Relaxed structures: P42/mnm RuO2(110) on Pnnm CuSe2(101)

2 cells of RuO2(110) on 1 of CuSe2(101), with [001] along [010]; the film is strained by −0.4% and −1.1% in the plane and +0.4% along its normal. The learned potential PET-MAD placed the film on the substrate, for up to three pairs of terminations. DFT then relaxed up to 6 Å on each side of the interface, with the rest of the substrate held and the rest of the film rigid, and the same atoms of each slab alone.

The strained slab of P42/mnm RuO2(110) alone (32 O and 16 Ru atoms), relaxed in r2SCAN+rVV10:
48
Lattice="6.1953 0 0 0 6.2471 0 0 0 25.6" pbc="T T F"
O 0.057 0.412 6.861
O 3.154 0.412 6.861
Ru 1.605 0.411 7.947
Ru 4.703 0.411 7.947
O 1.605 2.343 8.026
O 4.703 2.343 8.026
O 1.605 4.726 8.024
O 4.703 4.726 8.024
Ru 0.056 3.535 8.164
Ru 3.154 3.535 8.164
O 0.056 0.413 9.259
O 3.154 0.413 9.259
O 0.056 3.533 10.022
O 3.154 3.533 10.022
Ru 0.057 0.411 11.187
Ru 3.155 0.411 11.187
O 1.606 1.619 11.206
O 4.704 1.619 11.206
Ru 1.605 3.535 11.239
Ru 4.703 3.535 11.239
O 1.606 5.45 11.207
O 4.704 5.45 11.207
O 0.056 3.535 12.452
O 3.154 3.535 12.452
O 0.056 0.41 13.15
O 3.154 0.41 13.15
Ru 1.605 0.411 14.373
Ru 4.703 0.411 14.373
O 1.607 2.329 14.388
O 4.705 2.329 14.388
Ru 0.058 3.536 14.405
Ru 3.155 3.536 14.405
O 1.607 4.739 14.39
O 4.704 4.739 14.39
O 0.055 0.411 15.591
O 3.153 0.411 15.591
O 0.059 3.534 16.347
O 3.156 3.534 16.347
Ru 0.06 0.411 17.463
Ru 3.158 0.411 17.463
O 1.609 1.6 17.608
O 4.707 1.6 17.608
Ru 1.604 3.534 17.64
Ru 4.701 3.534 17.64
O 1.608 5.47 17.605
O 4.706 5.47 17.605
O 0.053 3.537 18.743
O 3.15 3.537 18.743
